Relaxed point defects in HfS2 (P-3m1)

Each is one defect in a periodic cell, named by the atoms that it adds and removes. Nearby atoms may have rearranged, and its site needn't be the most stable one. Unless it was free, the lattice is the bulk crystal's, which may come from another functional.

As in place of one Hf atom (AsHf17S36, charge -1), loosely relaxed in r2SCAN+rVV10:
54
Lattice="10.8909 0 0 5.4454 9.4318 0 0 0 11.7602" pbc="T T T"
As 0.005 0.005 0.007
Hf 3.634 0.006 0.004
Hf 1.822 3.13 0.003
Hf 9.1 3.105 -0.001
Hf 10.885 6.28 0.028
S 3.664 2.111 1.439
S 7.256 2.095 1.434
S 10.908 2.098 1.421
S 5.444 5.237 1.43
S 9.059 5.229 1.426
S 12.71 5.241 1.444
S 7.275 8.399 1.413
S 10.901 8.381 1.447
S 14.526 8.393 1.394
S 1.816 1.049 4.449
S 9.077 1.049 4.446
S 7.26 4.19 4.45
S 10.892 4.189 4.445
S 5.447 7.338 4.446
S 9.074 7.337 4.447
S 12.711 7.338 4.445
S 5.447 1.052 4.451
S 3.632 4.191 4.451
Hf 0 0.001 5.88
Hf 3.63 0.002 5.881
Hf 7.264 0.001 5.88
Hf 1.814 3.142 5.882
Hf 5.446 3.145 5.885
Hf 9.078 3.142 5.881
Hf 3.634 6.288 5.879
Hf 7.259 6.287 5.88
Hf 10.893 6.287 5.875
S 3.629 2.096 7.317
S 7.262 2.095 7.315
S 10.891 2.095 7.315
S 5.446 5.241 7.317
S 9.078 5.24 7.31
S 12.707 5.24 7.31
S 7.26 8.382 7.312
S 10.892 8.382 7.309
S 14.522 8.382 7.312
S 9.07 1.034 10.344
S 5.448 1.054 10.313
S 3.638 4.188 10.317
S 7.283 4.201 10.331
S 10.9 4.197 10.329
S 5.436 7.33 10.338
S 9.089 7.337 10.327
S 12.679 7.323 10.32
S 1.821 1.041 10.367
Hf 5.465 3.151 11.736
Hf 7.244 6.327 11.754
Hf 14.527 6.304 11.753
Hf 12.715 9.427 11.753

As in place of one Hf atom (AsHf17S36, charge -1), relaxed in HSE06:
54
Lattice="10.8909 0 0 5.4454 9.4318 0 0 0 11.7602" pbc="T T T"
As 0.005 0.004 0.005
Hf 3.647 0.011 0.005
Hf 1.832 3.138 0.004
Hf 9.101 3.101 0
Hf 10.884 6.276 0.032
S 3.669 2.115 1.429
S 7.253 2.094 1.42
S 10.917 2.099 1.397
S 5.445 5.239 1.418
S 9.057 5.226 1.412
S 12.705 5.244 1.44
S 7.28 8.409 1.392
S 10.896 8.367 1.447
S 14.521 8.389 1.369
S 1.816 1.049 4.461
S 9.078 1.049 4.459
S 5.446 1.05 4.463
S 3.632 4.191 4.463
S 7.261 4.191 4.462
S 10.892 4.189 4.458
S 5.447 7.337 4.459
S 9.076 7.337 4.458
S 12.709 7.338 4.457
Hf 0.001 0 5.881
Hf 3.63 0 5.881
Hf 7.263 0.001 5.879
Hf 1.815 3.142 5.882
Hf 5.446 3.144 5.885
Hf 9.077 3.142 5.881
Hf 3.633 6.289 5.879
Hf 7.261 6.289 5.879
Hf 10.892 6.287 5.875
S 3.63 2.095 7.304
S 7.262 2.095 7.303
S 10.891 2.095 7.302
S 5.446 5.242 7.303
S 9.078 5.24 7.298
S 12.706 5.241 7.298
S 7.261 8.383 7.301
S 10.892 8.382 7.297
S 14.521 8.383 7.3
S 5.449 1.065 10.312
S 3.641 4.188 10.319
S 7.288 4.206 10.346
S 10.901 4.194 10.342
S 9.093 7.339 10.34
S 12.677 7.318 10.331
S 1.825 1.045 10.391
S 9.063 1.025 10.368
S 5.428 7.329 10.361
Hf 5.464 3.156 11.73
Hf 7.244 6.333 11.756
Hf 14.519 6.295 11.753
Hf 12.699 9.422 11.754

As in place of one Hf atom (AsHf17S36, atomic moments summing to 0.6 μB), relaxed in HSE06:
54
Lattice="10.8909 0 0 5.4454 9.4318 0 0 0 11.7602" pbc="T T T"
As 0.005 0.003 0.004
Hf 10.885 6.278 0.003
Hf 14.516 6.283 0.01
Hf 12.689 9.426 0.009
S 10.908 2.026 1.371
S 3.654 2.107 1.413
S 7.261 2.098 1.423
S 5.451 5.24 1.421
S 9.06 5.228 1.418
S 12.702 5.236 1.431
S 7.214 8.434 1.368
S 10.889 8.37 1.436
S 14.579 8.421 1.363
S 1.818 1.049 4.461
S 9.076 1.05 4.459
S 5.446 1.053 4.462
S 3.634 4.189 4.462
S 7.259 4.19 4.461
S 10.892 4.187 4.453
S 5.448 7.335 4.459
S 9.074 7.338 4.454
S 12.71 7.338 4.453
Hf 0.001 0 5.88
Hf 3.63 0 5.881
Hf 7.264 0.001 5.879
Hf 1.815 3.143 5.882
Hf 5.448 3.145 5.888
Hf 9.077 3.143 5.88
Hf 3.634 6.288 5.879
Hf 7.261 6.288 5.88
Hf 10.891 6.286 5.872
S 3.629 2.095 7.308
S 7.264 2.094 7.307
S 10.891 2.097 7.302
S 5.446 5.244 7.308
S 9.08 5.241 7.299
S 12.704 5.243 7.299
S 7.262 8.382 7.301
S 10.893 8.379 7.298
S 14.52 8.382 7.299
S 5.456 1.062 10.323
S 3.644 4.196 10.327
S 7.286 4.204 10.34
S 10.894 4.193 10.339
S 9.085 7.335 10.338
S 12.692 7.326 10.347
S 1.767 1.013 10.396
S 9.13 0.999 10.392
S 5.436 7.403 10.388
Hf 1.834 3.15 11.747
Hf 3.656 0.006 11.75
Hf 9.086 3.127 11.758
Hf 5.463 3.154 11.758
Hf 7.259 6.306 11.758
